Relaxed surfaces of ThNb2O7 (C2/m)

Miller indices refer to the conventional cell with roughly a = 15.5 Å, b = 3.9 Å, c = 8.3 Å, beta = 96.2°. A slab's termination, or an adsorbate's site, needn't be the most stable one. Unless it was free, the lattice is the bulk crystal's, which may come from another functional.

A (20-1) slab (16 Nb, 56 O and 8 Th atoms), relaxed in r2SCAN:
80
Lattice="7.7743 0 0 1.9436 10.7545 0 0 0 26.2952" pbc="T T F"
O 7.831 9.109 7.627
O 3.843 9.2 7.561
O 3.915 5.94 7.669
O 1.869 2.023 7.831
O 5.922 2.033 7.84
O 7.769 5.557 7.954
O 3.903 0.349 8.237
Nb 1.918 0.058 8.525
Nb 7.786 10.744 8.531
Nb 7.782 7.253 8.623
Nb 3.9 7.423 8.564
O 7.771 0.442 8.657
Th 7.769 3.167 8.703
O 1.921 7.641 8.927
O 5.874 7.704 8.916
Th 3.91 2.701 8.971
O 2.023 3.986 9.713
O 5.769 3.992 9.717
O 3.843 9.622 10.112
O 7.822 9.603 10.14
O 2.345 1.242 10.216
O 5.456 1.227 10.22
O 3.911 6.945 10.478
O 7.771 6.903 10.484
O 7.781 3.539 11.194
O 3.9 3.433 11.4
Th 5.826 7.936 11.405
Th 1.967 7.956 11.38
Nb 1.952 3.814 11.637
Nb 5.847 3.812 11.647
Nb 1.968 0.113 11.808
Nb 5.827 0.109 11.809
O 1.952 10.575 11.781
O 5.837 10.482 11.927
O 1.897 5.605 12.22
O 5.901 5.607 12.23
O 1.736 1.967 12.474
O 6.06 1.967 12.476
O 3.87 8.883 12.476
O 7.809 8.866 12.486
O 2.168 3.82 13.77
O 5.618 3.819 13.768
O 1.978 7.658 13.768
O 5.813 7.676 13.759
O 2.007 0.182 14.024
O 5.777 0.18 14.014
O 7.785 6.059 14.317
Nb 1.936 5.673 14.436
Nb 5.851 5.678 14.435
O 3.896 5.966 14.463
Nb 1.952 1.973 14.608
Nb 5.831 1.974 14.597
O 7.778 2.354 14.844
Th 7.796 8.605 14.839
Th 3.88 8.585 14.864
O 3.897 2.248 15.051
O 1.937 9.596 15.766
O 5.851 9.638 15.761
O 1.558 4.545 16.028
O 6.223 4.56 16.024
O 2.004 6.919 16.132
O 5.799 6.938 16.104
O 1.881 1.801 16.531
O 5.909 1.795 16.527
Th 7.768 3.086 17.274
O 7.747 8.837 17.328
O 3.927 8.9 17.317
Th 3.909 2.62 17.541
O 3.907 5.345 17.587
Nb 5.84 9.288 17.621
Nb 1.986 5.729 17.719
Nb 5.835 5.798 17.713
Nb 1.947 9.118 17.68
O 7.775 5.438 18.007
O 3.909 0.23 18.29
O 2.035 3.763 18.414
O 5.756 3.753 18.405
O 5.79 7.432 18.617
O 1.933 10.602 18.575
O 2.004 7.341 18.684

A (100) slab (8 Nb, 28 O and 4 Th atoms), relaxed in r2SCAN:
40
Lattice="3.8871 0 0 0 8.3362 0 0 0 30.6578" pbc="T T F"
O 0 2.269 7.83
O 0 7.282 8.054
Nb 0 0.545 8.803
O 1.944 4.163 8.962
O 1.944 0.502 9.179
Nb 0 3.639 9.173
O 0 5.288 10.336
O 0 2.34 10.414
Th 1.944 6.545 10.427
O 0 7.962 10.649
O 1.944 2.444 12.345
O 1.944 7.989 12.342
Th 0 1.092 12.53
O 1.944 5.471 12.674
Nb 1.944 3.848 13.637
O 0 3.444 13.7
O 0 7.277 14.018
Nb 1.944 7.091 14.227
O 1.944 0.81 14.462
O 1.944 5.332 15.119
O 1.944 3.004 15.539
O 1.944 7.527 16.196
Nb 1.944 1.245 16.431
O 0 1.059 16.64
Nb 1.944 4.488 17.021
O 0 4.892 16.958
O 1.944 2.866 17.984
Th 0 7.245 18.128
O 1.944 0.347 18.316
O 1.944 5.892 18.312
O 0 0.374 20.009
Th 1.944 1.791 20.231
O 0 5.996 20.244
O 0 3.049 20.322
Nb 0 4.697 21.485
O 1.944 7.834 21.478
O 1.944 4.173 21.696
Nb 0 7.791 21.854
O 0 1.054 22.603
O 0 6.067 22.828

A (40-1) slab (12 Nb, 42 O and 6 Th atoms), relaxed in r2SCAN:
60
Lattice="3.8871 0 0 1.9436 17.6085 0 0 0 28.6416" pbc="T T F"
O 3.887 10.686 7.952
Th 1.944 11.954 8.95
O 3.887 13.367 8.937
O 3.887 7.325 8.966
Nb 3.887 9.184 9.261
O 1.944 9.542 9.298
O 3.887 11.124 10.34
O 3.887 4.225 10.519
Nb 3.887 6.024 10.571
O 1.944 13.816 10.596
O 3.887 16.12 10.636
O 1.944 6.468 10.69
Nb 3.887 14.328 10.741
O 3.887 8.831 11.19
O 1.944 1.194 11.511
Th 3.887 2.322 12.179
O 3.887 12.735 12.161
O 1.944 10.449 12.286
Nb 3.887 10.75 12.287
O 3.887 6.486 12.412
O 1.944 17.321 12.588
O 1.944 3.626 12.681
O 3.887 15.02 12.726
Nb 3.887 17.072 12.723
Th 1.944 7.852 12.799
O 3.887 9.134 13.569
O 1.944 1.123 13.968
Nb 3.887 13.53 14.093
O 3.887 11.597 14.229
O 3.887 3.665 14.347
O 1.944 13.943 14.294
O 1.944 6.012 14.412
Nb 1.944 4.079 14.548
O 3.887 16.486 14.674
O 1.944 8.474 15.072
Th 3.887 9.756 15.843
Nb 1.944 0.536 15.919
O 1.944 2.589 15.916
O 3.887 13.982 15.961
O 3.887 0.287 16.053
O 1.944 11.123 16.229
Nb 1.944 6.859 16.354
O 3.887 7.159 16.356
O 1.944 4.873 16.48
Th 1.944 15.287 16.463
O 3.887 16.415 17.131
O 1.944 8.777 17.452
Nb 1.944 3.28 17.9
O 1.944 1.488 18.005
O 3.887 3.792 18.045
O 3.887 11.141 17.951
Nb 1.944 11.585 18.07
O 1.944 13.384 18.122
O 1.944 6.485 18.302
O 3.887 8.066 19.344
Nb 1.944 8.425 19.38
O 1.944 4.241 19.704
Th 3.887 5.654 19.692
O 1.944 10.283 19.675
O 1.944 6.923 20.689

A (401) slab (16 Nb, 56 O and 8 Th atoms), relaxed in r2SCAN with the first 34 atoms held:
80
Lattice="3.8871 0 0 -1.9436 19.1406 0 0 0 28.1287" pbc="T T F"
O 0 5.279 11.636
O 0 13.755 11.596
O 1.944 1.302 11.899
Nb 1.944 13.684 11.888
O 1.944 8.648 11.963
Nb 0 0.943 12.098
Th 1.944 3.934 12.101
Th 0 7.441 12.667
Nb 1.944 10.432 12.67
O 0 2.727 12.805
O 0 10.073 12.869
Nb 1.944 16.831 12.88
O 1.944 6.096 13.132
O 0 16.761 13.173
O 1.944 12.422 13.418
O 1.944 14.864 13.513
O 1.944 18.923 13.598
O 1.944 3.964 14.531
O 1.944 8.022 14.616
O 1.944 10.465 14.71
O 0 6.126 14.956
O 1.944 16.791 14.997
Nb 1.944 6.055 15.249
O 1.944 1.019 15.323
O 0 12.814 15.26
Nb 1.944 12.455 15.459
Th 0 15.446 15.462
Nb 1.944 2.803 16.03
Th 1.944 18.952 16.027
O 0 2.444 16.229
Nb 1.944 9.202 16.24
O 1.944 14.239 16.166
O 0 9.132 16.533
O 0 17.607 16.492
O 0 0.088 7.82
O -0.001 3.955 7.865
O 0 6.61 7.991
O 0 13.044 8.174
O 1.943 2.035 8.264
O 1.944 8.73 8.281
O 1.943 16.169 8.526
Nb 0.001 2.09 8.564
Nb 0 8.376 8.68
Th 1.944 11.723 8.745
O 0 10.436 8.795
Nb 1.943 18.067 9.229
Nb 0 5.135 9.314
Th 0 15.084 9.365
O 0 17.629 9.437
O 1.944 5.23 9.738
O 1.944 13.718 9.809
O 0 0.828 10.084
O 0.001 3.256 10.177
O 0 7.764 10.345
O 1.944 11.547 11.115
O 1.944 15.622 11.241
O 1.944 18.048 11.346
O 1.944 4.838 16.783
O 1.944 7.265 16.888
O 1.944 11.34 17.013
O 0 15.122 17.783
O 1.943 0.49 17.952
O 1.944 2.918 18.045
O 1.944 9.169 18.32
O 1.943 17.656 18.391
O 0 5.258 18.692
Th 0 7.802 18.764
Nb 0 17.751 18.814
Nb 1.944 4.82 18.9
O 0 12.451 19.334
Th 1.943 11.164 19.384
Nb 0 14.511 19.449
Nb 1.943 1.656 19.564
O 1.944 6.718 19.602
O 1.943 14.157 19.847
O 0 1.711 19.864
O 0 9.843 19.954
O 0 16.277 20.138
O 1.944 3.658 20.309
O 0.001 18.931 20.264
